Relaxed surfaces of MnSiO3 (P-1)

Miller indices refer to the conventional cell with roughly a = 6.7 Å, b = 7.6 Å, c = 16.1 Å, alpha = 92.6°, beta = 96.4°, gamma = 94.1°. A slab's termination, or an adsorbate's site, needn't be the most stable one. Unless it was free, the lattice is the bulk crystal's, which may come from another functional.

A (01-1) slab (28 Mn, 84 O and 28 Si atoms), relaxed in r2SCAN+U:
140
Lattice="6.7299 0 0 2.3427 17.3281 0 0 0 29.3886" pbc="T T F"
O 4.268 15.592 7.027
Mn 2.361 15.5 7.586
O 2.882 10.198 7.724
O 6.949 15.439 8.001
Si 5.324 15.408 8.178
Mn 7.714 10.162 8.332
O 1.418 5.041 8.388
O 5.638 9.744 8.355
O 2.548 13.656 8.616
Si 4.104 10.137 8.727
O 5.157 13.891 8.91
O 4.14 4.41 8.975
Mn 6.227 4.939 8.957
O 2.456 16.959 9.055
Mn 7.319 13.499 9.233
Si 2.671 5.02 9.358
O 5.066 16.53 9.411
O 1.223 8.511 9.521
Si 3.791 13.148 9.508
O 4.155 11.559 9.587
O 3.823 8.959 9.923
Mn 7.331 16.67 9.922
Mn 5.97 8.308 9.966
O 7.607 11.589 9.967
Si 3.707 17.286 10.027
O 1.75 1.546 10.122
O 2.952 6.482 10.063
O 6.419 3.269 10.157
Si 2.509 8.024 10.342
Mn 4.412 2.897 10.443
O 6.189 6.314 10.531
O 2.289 4.002 10.665
Si 1.088 2.877 10.842
O 7.278 14.823 10.853
O 3.602 13.467 11.082
O 4.711 0.879 11.182
Si 7.295 11.367 11.522
O 3.345 16.803 11.524
O 6.333 10.033 11.677
O 2.258 8.097 11.936
Si 5.919 6.23 12.113
O 6.383 12.652 12.066
Mn 3.95 11.75 12.188
Si 6.843 14.23 12.276
O 0.884 2.662 12.423
O 4.683 5.184 12.437
O 5.364 7.745 12.441
Mn 3.218 14.955 12.36
O 1.825 11.276 12.544
Si 4.492 1.055 12.766
O 4.122 2.66 12.756
Mn 2.458 6.284 12.846
O 5.539 14.991 12.903
Si 5.664 9.248 12.996
O 7.145 5.846 13.09
O 3.168 0.255 13.323
Mn 0.993 0.823 13.256
O 4.28 10.001 13.276
O 8.102 14.385 13.299
Si 4.253 4.071 13.587
Mn 2.236 9.387 13.58
O 5.669 0.626 13.788
Mn 0.805 3.95 14.09
O 2.819 4.584 14.07
O 3.877 12.754 14.08
Si 5.27 16.123 14.08
O 6.759 9.214 14.182
O 3.666 16.119 14.27
Mn 1.779 12.601 14.45
O 5.39 3.813 14.703
O 2.4 7.467 14.683
Mn 8.361 16.016 14.936
O 6.473 12.495 15.114
O 1.029 2.066 15.209
O 4.969 6.692 15.318
Mn 6.983 7.324 15.29
Si 4.868 12.493 15.304
O 6.263 15.863 15.303
O 2.124 10.659 15.591
Mn 5.552 1.887 15.806
Si 3.537 7.211 15.801
O 3.509 1.284 16.108
Mn 6.8 10.465 16.128
O 4.625 11.032 16.06
O 2.039 14.23 16.087
O 7.373 5.438 16.304
Si 2.127 2.038 16.392
Mn 5.332 4.993 16.544
O 4.601 13.623 16.482
O 3.673 8.626 16.624
Si 3.301 10.23 16.614
O 5.973 0.004 16.843
O 2.43 3.541 16.943
O 3.105 6.103 16.954
O 6.912 8.622 16.961
Mn 6.922 13.658 17.022
Si 3.298 14.385 17.109
Mn 6.189 16.865 17.195
Si 1.871 5.054 17.277
O 3.761 15.963 17.318
O 5.535 3.176 17.45
O 1.462 1.253 17.714
O 6.794 11.811 17.86
Si 2.847 17.245 17.863
O 3.081 10.408 18.198
O 6.537 15.145 18.299
Si 6.71 8.408 18.543
O 2.863 13.796 18.534
O 5.502 7.289 18.722
O 1.602 4.964 18.86
Mn 3.389 8.392 18.938
Si 5.284 3.257 19.044
O 1.377 8.01 19.228
O 4.847 4.803 19.309
O 6.05 9.74 19.263
Mn 1.82 2.973 19.426
Si 6.433 11.329 19.358
O 2.532 17.021 19.418
O 3.967 2.329 19.467
Mn 2.809 11.946 19.459
O 5.983 17.055 19.788
O 6.566 2.768 19.87
Si 6.348 15.465 19.873
Si 5.119 6.264 20.023
O 5.073 12.084 19.973
Mn 2.821 15.12 20.155
O 7.684 11.659 20.328
Mn 1.561 6.34 20.433
O 3.645 6.869 20.401
O 4.983 14.725 20.473
Si 3.688 1.144 20.657
O 7.59 14.96 20.766
Mn 6.807 1.105 21.044
O 2.153 1.531 21.03
O 6.368 6.242 20.997
Si 4.815 13.208 21.205
O 3.19 13.178 21.383
O 4.91 1.077 21.659
Mn 7.779 13.117 21.797
O 5.871 13.024 22.357
